Relaxed surfaces of Sn2OF2 (C2/m)

Miller indices refer to the conventional cell with roughly a = 9.3 Å, b = 8.1 Å, c = 5.1 Å, beta = 97.9°. A slab's termination, or an adsorbate's site, needn't be the most stable one. Unless it was free, the lattice is the bulk crystal's, which may come from another functional.

A (110) slab (8 F, 4 O and 8 Sn atoms), relaxed in r2SCAN+rVV10:
20
Lattice="5.013 0 0 0.5894 6.0315 0 0 0 24.5205" pbc="T T F"
F 3.876 5.77 7.267
Sn 2.697 4.045 7.56
Sn 4.969 1.016 7.99
O 1.438 5.252 8.646
F 1.727 2.192 9.183
F 3.889 3.794 9.267
O 4.162 0.761 9.913
Sn 0.605 4.992 10.544
Sn 2.903 2.021 10.941
F 1.684 0.286 11.359
F 3.918 0.608 13.161
Sn 3.289 4.905 13.58
Sn 0.573 1.934 13.976
O 1.44 0.133 14.607
F 2.303 3.132 15.254
F 4.464 4.734 15.337
O 4.754 1.674 15.875
Sn 1.223 5.91 16.531
Sn 3.495 2.881 16.961
F 2.316 1.156 17.254

A (110) slab with CO added as an adsorbate (1 C, 16 F, 9 O and 16 Sn atoms), relaxed in r2SCAN+rVV10 with the first 20 atoms held:
42
Lattice="-4.4236 6.0315 0 -5.6024 -6.0315 0 0 0 24.5205" pbc="T T F"
F -6.739 -0.261 6.017
F -1.726 -0.261 6.017
Sn -7.918 -1.986 6.31
Sn -2.905 -1.986 6.31
Sn -5.646 -5.015 6.74
Sn -5.057 1.016 6.74
O -9.177 -0.78 7.396
O -4.164 -0.78 7.396
F -3.875 -3.839 7.933
F -3.286 2.192 7.933
F -6.727 -2.238 8.017
F -6.137 3.794 8.017
O -5.864 0.761 8.663
O -0.851 0.761 8.663
Sn -4.997 -1.039 9.294
Sn -4.408 4.992 9.294
Sn -7.123 2.021 9.691
Sn -2.11 2.021 9.691
F -8.342 0.286 10.109
F -3.329 0.286 10.109
F -6.121 0.607 11.93
F -1.099 0.619 11.894
Sn -7.33 -1.137 12.331
Sn -2.307 -1.116 12.308
Sn -5.009 -4.098 12.716
Sn -4.455 1.93 12.736
O -3.574 0.131 13.343
O -8.595 0.118 13.353
F -3.279 -2.95 13.964
F -2.719 3.129 14.007
F -6.16 -1.32 14.093
F -5.563 4.754 14.069
O -5.852 -4.35 14.613
O -5.257 1.661 14.651
Sn -9.418 -0.131 15.269
Sn -4.353 -0.137 15.28
Sn -7.107 -3.141 15.698
Sn -6.549 2.856 15.711
F -7.714 1.137 16.009
F -2.664 1.14 16.002
C -4.715 1.658 18.11
O -4.037 2.123 18.882

A (110) slab with H added as an adsorbate (16 F, 1 H, 8 O and 16 Sn atoms, net moment 1 μB), relaxed in r2SCAN+rVV10 with the first 20 atoms held:
41
Lattice="-4.4236 6.0315 0 -5.6024 -6.0315 0 0 0 24.5205" pbc="T T F"
F -6.739 -0.261 6.017
F -1.726 -0.261 6.017
Sn -7.918 -1.986 6.31
Sn -2.905 -1.986 6.31
Sn -5.646 -5.015 6.74
Sn -5.057 1.016 6.74
O -9.177 -0.78 7.396
O -4.164 -0.78 7.396
F -3.875 -3.839 7.933
F -3.286 2.192 7.933
F -6.727 -2.238 8.017
F -6.137 3.794 8.017
O -5.864 0.761 8.663
O -0.851 0.761 8.663
Sn -4.997 -1.039 9.294
Sn -4.408 4.992 9.294
Sn -7.123 2.021 9.691
Sn -2.11 2.021 9.691
F -8.342 0.286 10.109
F -3.329 0.286 10.109
F -1.012 0.3 11.895
F -5.987 0.742 11.904
Sn -2.48 -1.368 12.417
Sn -7.119 -1.091 12.418
Sn -4.656 2.356 12.64
Sn -5.17 -4.313 12.65
O -8.49 0.114 13.385
O -3.093 0.2 13.837
F -5.76 -1.029 14.048
F -3.365 -2.691 14.15
H -2.268 0.662 14.088
F -8.003 -2.534 14.188
F -5.384 4.621 14.188
O -6.055 -4.588 14.552
O -5.285 1.823 14.575
Sn -9.306 -0.213 15.294
Sn -4.419 0.159 15.489
Sn -6.817 -3.115 15.802
Sn -6.508 3.003 15.762
F -7.774 1.318 15.975
F -2.78 1.612 16.218

A (110) slab with H added as an adsorbate (16 F, 1 H, 8 O and 16 Sn atoms), relaxed in r2SCAN+rVV10 with the first 20 atoms held:
41
Lattice="-4.4236 6.0315 0 -5.6024 -6.0315 0 0 0 24.5205" pbc="T T F"
F -6.739 -0.261 6.017
F -1.726 -0.261 6.017
Sn -7.918 -1.986 6.31
Sn -2.905 -1.986 6.31
Sn -5.646 -5.015 6.74
Sn -5.057 1.016 6.74
O -9.177 -0.78 7.396
O -4.164 -0.78 7.396
F -3.875 -3.839 7.933
F -3.286 2.192 7.933
F -6.727 -2.238 8.017
F -6.137 3.794 8.017
O -5.864 0.761 8.663
O -0.851 0.761 8.663
Sn -4.997 -1.039 9.294
Sn -4.408 4.992 9.294
Sn -7.123 2.021 9.691
Sn -2.11 2.021 9.691
F -8.342 0.286 10.109
F -3.329 0.286 10.109
F -6.117 0.646 11.931
F -1.104 0.568 11.86
Sn -2.351 -1.136 12.31
Sn -7.25 -1.134 12.398
Sn -5.032 -4.144 12.687
Sn -4.442 1.953 12.697
O -8.613 0.077 13.324
O -3.59 0.155 13.343
F -3.278 -3.031 13.883
F -2.661 3.176 14.037
F -5.576 4.718 14.041
F -6.135 -1.164 14.259
O -5.898 -4.406 14.578
O -5.258 1.713 14.583
Sn -9.435 -0.176 15.246
Sn -4.401 -0.059 15.307
Sn -7.096 -3.211 15.734
Sn -6.599 2.853 15.676
F -7.81 1.16 15.943
F -2.717 1.096 16.008
H -5.292 0.268 16.83

A (110) slab with H added as an adsorbate (16 F, 1 H, 8 O and 16 Sn atoms, net moment 1 μB), relaxed in r2SCAN+rVV10 with the first 20 atoms held:
41
Lattice="-4.4236 6.0315 0 -5.6024 -6.0315 0 0 0 24.5205" pbc="T T F"
F -6.739 -0.261 6.017
F -1.726 -0.261 6.017
Sn -7.918 -1.986 6.31
Sn -2.905 -1.986 6.31
Sn -5.646 -5.015 6.74
Sn -5.057 1.016 6.74
O -9.177 -0.78 7.396
O -4.164 -0.78 7.396
F -3.875 -3.839 7.933
F -3.286 2.192 7.933
F -6.727 -2.238 8.017
F -6.137 3.794 8.017
O -5.864 0.761 8.663
O -0.851 0.761 8.663
Sn -4.997 -1.039 9.294
Sn -4.408 4.992 9.294
Sn -7.123 2.021 9.691
Sn -2.11 2.021 9.691
F -8.342 0.286 10.109
F -3.329 0.286 10.109
F -6.125 0.641 11.92
F -1.1 0.585 11.857
Sn -2.35 -1.12 12.295
Sn -7.284 -1.121 12.386
Sn -5.049 -4.117 12.701
Sn -4.462 1.962 12.708
O -8.616 0.11 13.335
O -3.592 0.169 13.316
F -3.286 -3.001 13.895
F -2.701 3.178 14.046
F -5.585 4.728 14.041
F -6.15 -1.182 14.231
O -5.916 -4.39 14.591
O -5.277 1.678 14.599
Sn -9.432 -0.149 15.257
Sn -4.411 -0.101 15.276
Sn -7.14 -3.215 15.743
Sn -6.585 2.877 15.667
F -2.756 1.096 16.013
F -7.812 1.193 15.964
H -5.305 0.073 16.823

A (110) slab with H added as an adsorbate (16 F, 1 H, 8 O and 16 Sn atoms, net moment 0.7 μB), relaxed in r2SCAN+rVV10 with the first 20 atoms held:
41
Lattice="-4.4236 6.0315 0 -5.6024 -6.0315 0 0 0 24.5205" pbc="T T F"
F -6.739 -0.261 6.017
F -1.726 -0.261 6.017
Sn -7.918 -1.986 6.31
Sn -2.905 -1.986 6.31
Sn -5.646 -5.015 6.74
Sn -5.057 1.016 6.74
O -9.177 -0.78 7.396
O -4.164 -0.78 7.396
F -3.875 -3.839 7.933
F -3.286 2.192 7.933
F -6.727 -2.238 8.017
F -6.137 3.794 8.017
O -5.864 0.761 8.663
O -0.851 0.761 8.663
Sn -4.997 -1.039 9.294
Sn -4.408 4.992 9.294
Sn -7.123 2.021 9.691
Sn -2.11 2.021 9.691
F -8.342 0.286 10.109
F -3.329 0.286 10.109
F -6.074 0.598 11.758
F -1.101 0.466 11.911
Sn -7.401 -1.003 12.245
Sn -2.453 -1.218 12.267
Sn -5.18 -4.01 12.55
Sn -4.434 2.062 12.562
O -3.664 0.208 13.23
O -8.548 0.328 13.293
F -2.792 3.05 13.945
F -6.144 -1.089 14.105
F -5.661 4.564 14.068
O -5.369 1.807 14.416
O -5.903 -4.233 14.515
F -3.637 -1.878 15.043
Sn -4.582 -0.005 15.009
Sn -9.198 0.193 15.297
Sn -7.28 -3.305 15.699
F -2.872 0.897 15.838
Sn -6.203 3.191 15.764
F -7.681 1.611 15.868
H -5.253 -0.252 16.551

A (110) slab with H added as an adsorbate (16 F, 1 H, 8 O and 16 Sn atoms, net moment 1 μB), relaxed in r2SCAN+rVV10 with the first 20 atoms held:
41
Lattice="-4.4236 6.0315 0 -5.6024 -6.0315 0 0 0 24.5205" pbc="T T F"
F -6.739 -0.261 6.017
F -1.726 -0.261 6.017
Sn -7.918 -1.986 6.31
Sn -2.905 -1.986 6.31
Sn -5.646 -5.015 6.74
Sn -5.057 1.016 6.74
O -9.177 -0.78 7.396
O -4.164 -0.78 7.396
F -3.875 -3.839 7.933
F -3.286 2.192 7.933
F -6.727 -2.238 8.017
F -6.137 3.794 8.017
O -5.864 0.761 8.663
O -0.851 0.761 8.663
Sn -4.997 -1.039 9.294
Sn -4.408 4.992 9.294
Sn -7.123 2.021 9.691
Sn -2.11 2.021 9.691
F -8.342 0.286 10.109
F -3.329 0.286 10.109
H -4.173 -3.676 11.414
F -6.193 0.636 11.903
F -1.143 0.624 11.946
Sn -2.429 -1.086 12.343
Sn -7.496 -1.006 12.375
Sn -4.51 1.986 12.751
Sn -5.279 -3.976 12.88
O -3.684 0.167 13.392
O -8.75 0.278 13.418
F -3.539 -2.886 14.001
F -1.303 -1.343 14.121
F -2.843 3.116 14.092
F -6.368 -1.109 14.175
O -5.417 1.729 14.614
O -5.995 -4.325 14.846
Sn -4.581 -0.091 15.291
Sn -9.443 -0.07 15.368
Sn -6.663 2.961 15.682
Sn -7.34 -3.137 15.858
F -7.783 1.18 16.057
F -2.91 1.197 16.132

A (110) slab (16 F, 8 O and 16 Sn atoms), relaxed in r2SCAN+rVV10 with the first 20 atoms held:
40
Lattice="-4.4236 6.0315 0 -5.6024 -6.0315 0 0 0 24.5205" pbc="T T F"
F -6.739 -0.261 6.017
F -1.726 -0.261 6.017
Sn -7.918 -1.986 6.31
Sn -2.905 -1.986 6.31
Sn -5.646 -5.015 6.74
Sn -5.057 1.016 6.74
O -9.177 -0.78 7.396
O -4.164 -0.78 7.396
F -3.875 -3.839 7.933
F -3.286 2.192 7.933
F -6.727 -2.238 8.017
F -6.137 3.794 8.017
O -5.864 0.761 8.663
O -0.851 0.761 8.663
Sn -4.997 -1.039 9.294
Sn -4.408 4.992 9.294
Sn -7.123 2.021 9.691
Sn -2.11 2.021 9.691
F -8.342 0.286 10.109
F -3.329 0.286 10.109
F -6.11 0.621 11.917
F -1.104 0.609 11.918
Sn -7.32 -1.114 12.334
Sn -2.321 -1.127 12.335
Sn -5.042 -4.096 12.725
Sn -4.428 1.942 12.738
O -8.587 0.141 13.357
O -3.57 0.135 13.372
F -3.305 -2.895 14.005
F -2.71 3.139 14.02
F -6.159 -1.279 14.099
F -5.56 4.718 14.084
O -5.866 -4.357 14.629
O -5.273 1.682 14.63
Sn -9.384 -0.114 15.283
Sn -4.384 -0.114 15.292
Sn -7.121 -3.152 15.725
Sn -6.533 2.895 15.709
F -7.708 1.164 16.011
F -2.696 1.159 16.027

A (110) slab (16 F, 8 O and 16 Sn atoms), relaxed in HSE06+D4 with the first 20 atoms held:
40
Lattice="-4.4236 6.0315 0 -5.6024 -6.0315 0 0 0 24.5205" pbc="T T F"
F -6.739 -0.261 6.017
F -1.726 -0.261 6.017
Sn -7.918 -1.986 6.31
Sn -2.905 -1.986 6.31
Sn -5.646 -5.015 6.74
Sn -5.057 1.016 6.74
O -9.177 -0.78 7.396
O -4.164 -0.78 7.396
F -3.875 -3.839 7.933
F -3.286 2.192 7.933
F -6.727 -2.238 8.017
F -6.137 3.794 8.017
O -5.864 0.761 8.663
O -0.851 0.761 8.663
Sn -4.997 -1.039 9.294
Sn -4.408 4.992 9.294
Sn -7.123 2.021 9.691
Sn -2.11 2.021 9.691
F -8.342 0.286 10.109
F -3.329 0.286 10.109
F -6.105 0.605 11.96
F -1.092 0.605 11.96
Sn -7.316 -1.126 12.385
Sn -2.303 -1.126 12.385
Sn -5.023 -4.114 12.792
Sn -4.433 1.917 12.792
O -8.576 0.121 13.418
O -3.563 0.121 13.418
F -3.28 -2.926 14.082
F -6.141 -1.307 14.133
F -2.691 3.105 14.082
F -5.551 4.724 14.133
O -5.84 -4.377 14.696
O -5.251 1.654 14.696
Sn -9.37 -0.139 15.345
Sn -4.357 -0.139 15.345
Sn -7.101 -3.179 15.783
Sn -6.512 2.853 15.783
F -7.69 1.136 16.121
F -2.677 1.136 16.121
